Relaxed structures: Pb(111) on TaN(001) (rock salt structure)

The metal film is strained to fit the substrate, and the learned potential PET-MAD placed it. DFT then relaxed the substrate's upper half and the film's two nearest planes, with the rest of the film rigid.

The substrate's slab alone (32 N and 32 Ta atoms), relaxed in r2SCAN+rVV10:
64
Lattice="-6.2042 0 0 -3.1021 -12.4084 0 0 0 29.3811" pbc="T T F"
N -7.764 -10.848 5.5
N -4.662 -10.848 5.5
N -7.764 -7.746 5.5
N -4.662 -7.746 5.5
N -4.662 -4.644 5.5
N -1.56 -4.644 5.5
N -4.662 -1.541 5.5
N -1.56 -1.541 5.5
Ta -6.213 -12.4 5.83
Ta -3.111 -12.4 5.83
Ta -6.213 -9.298 5.83
Ta -3.111 -9.298 5.83
Ta -6.213 -6.196 5.83
Ta -3.111 -6.196 5.83
Ta -6.213 -3.094 5.83
Ta -3.111 -3.094 5.83
Ta -7.755 -10.857 7.877
Ta -4.653 -10.857 7.877
N -6.204 -9.306 7.877
N -3.102 -9.306 7.877
Ta -7.755 -7.755 7.877
Ta -4.653 -7.755 7.877
N -6.204 -6.204 7.877
N -3.102 -6.204 7.877
Ta -4.653 -4.653 7.877
Ta -1.551 -4.653 7.877
N -6.204 -3.102 7.877
N -3.102 -3.102 7.877
Ta -4.653 -1.551 7.877
Ta -1.551 -1.551 7.877
N -3.102 0 7.877
N 0 0 7.877
N -7.649 -10.875 10.059
N -4.841 -10.933 10.057
N -7.834 -7.876 10.066
N -4.612 -7.693 10.092
Ta -2.941 -6.2 10.127
N -4.612 -4.701 10.092
N -1.639 -4.52 10.067
N -4.852 -1.472 10.053
N -1.453 -1.507 10.062
Ta -3.143 -12.217 10.164
Ta -3.162 -9.459 10.192
Ta -6.183 -9.259 10.167
Ta -6.32 -6.196 10.161
Ta -6.193 -3.139 10.167
Ta -3.168 -2.934 10.186
Ta -3.158 -0.178 10.157
Ta -7.673 -10.703 12.182
Ta -4.778 -10.701 12.193
Ta -4.782 -7.863 12.197
Ta -7.628 -7.848 12.191
N -3.1 -6.203 12.174
Ta -1.42 -4.565 12.192
Ta -4.777 -4.538 12.197
Ta -4.781 -1.701 12.189
Ta -1.456 -1.713 12.186
N -3.13 -12.376 12.274
N -3.128 -0.031 12.264
N -3.11 -9.24 12.465
N -6.165 -6.204 12.465
N -3.108 -3.164 12.454
N -6.217 -9.309 12.958
N -6.213 -3.104 12.973

The substrate's slab alone (32 N and 32 Ta atoms), relaxed in r2SCAN+rVV10:
64
Lattice="-6.2042 0 0 -3.1021 -12.4084 0 0 0 29.3811" pbc="T T F"
N -7.764 -10.848 5.5
N -4.662 -10.848 5.5
N -7.764 -7.746 5.5
N -4.662 -7.746 5.5
N -4.662 -4.644 5.5
N -1.56 -4.644 5.5
N -4.662 -1.541 5.5
N -1.56 -1.541 5.5
Ta -6.213 -12.4 5.83
Ta -3.111 -12.4 5.83
Ta -6.213 -9.298 5.83
Ta -3.111 -9.298 5.83
Ta -6.213 -6.196 5.83
Ta -3.111 -6.196 5.83
Ta -6.213 -3.094 5.83
Ta -3.111 -3.094 5.83
Ta -7.755 -10.857 7.877
Ta -4.653 -10.857 7.877
N -6.204 -9.306 7.877
N -3.102 -9.306 7.877
Ta -7.755 -7.755 7.877
Ta -4.653 -7.755 7.877
N -6.204 -6.204 7.877
N -3.102 -6.204 7.877
Ta -4.653 -4.653 7.877
Ta -1.551 -4.653 7.877
N -6.204 -3.102 7.877
N -3.102 -3.102 7.877
Ta -4.653 -1.551 7.877
Ta -1.551 -1.551 7.877
N -3.102 0 7.877
N 0 0 7.877
N -7.763 -10.855 10.048
N -4.66 -10.853 10.048
N -7.763 -7.758 10.046
N -4.66 -7.756 10.047
N -4.66 -4.652 10.043
N -1.557 -4.652 10.043
N -4.659 -1.544 10.045
N -1.558 -1.545 10.045
Ta -6.209 -12.4 10.19
Ta -3.11 -12.402 10.185
Ta -6.211 -9.307 10.189
Ta -3.109 -9.307 10.188
Ta -6.212 -6.207 10.192
Ta -3.107 -6.205 10.188
Ta -6.211 -3.097 10.193
Ta -3.107 -3.098 10.193
Ta -7.756 -10.854 12.142
Ta -4.657 -10.854 12.142
Ta -7.756 -7.751 12.141
Ta -4.655 -7.751 12.141
Ta -4.662 -4.648 12.139
Ta -1.548 -4.649 12.14
Ta -4.65 -1.551 12.14
Ta -1.559 -1.551 12.141
N -6.207 -12.405 12.503
N -6.207 -9.303 12.503
N -3.104 -9.303 12.498
N -6.206 -6.202 12.505
N -3.105 -6.198 12.496
N -6.207 -3.094 12.504
N -3.105 -3.105 12.502
N -0.002 0.001 12.496

The strained film alone (28 Pb atoms), relaxed in r2SCAN+rVV10:
28
Lattice="-6.2042 0 0 -3.1021 -12.4084 0 0 0 29.3811" pbc="T T F"
Pb -8.277 -11.555 14.64
Pb -5.175 -9.782 14.64
Pb -2.073 -8.01 14.64
Pb -5.175 -6.237 14.64
Pb -2.073 -4.464 14.64
Pb -5.175 -2.692 14.64
Pb -2.073 -0.919 14.64
Pb -4.094 -11.571 17.308
Pb -7.196 -9.798 17.308
Pb -4.094 -8.026 17.308
Pb -7.196 -6.253 17.308
Pb -4.094 -4.48 17.308
Pb -0.992 -2.708 17.308
Pb -4.094 -0.935 17.308
Pb -6.168 -11.576 20.209
Pb -3.066 -9.803 20.209
Pb -6.168 -8.031 20.209
Pb -3.066 -6.258 20.209
Pb -6.168 -4.485 20.209
Pb -3.066 -2.713 20.209
Pb -6.168 -0.94 20.209
Pb -8.236 -11.576 23.069
Pb -5.134 -9.803 23.069
Pb -2.032 -8.031 23.069
Pb -5.134 -6.258 23.069
Pb -2.032 -4.485 23.069
Pb -5.134 -2.713 23.069
Pb -2.032 -0.94 23.069
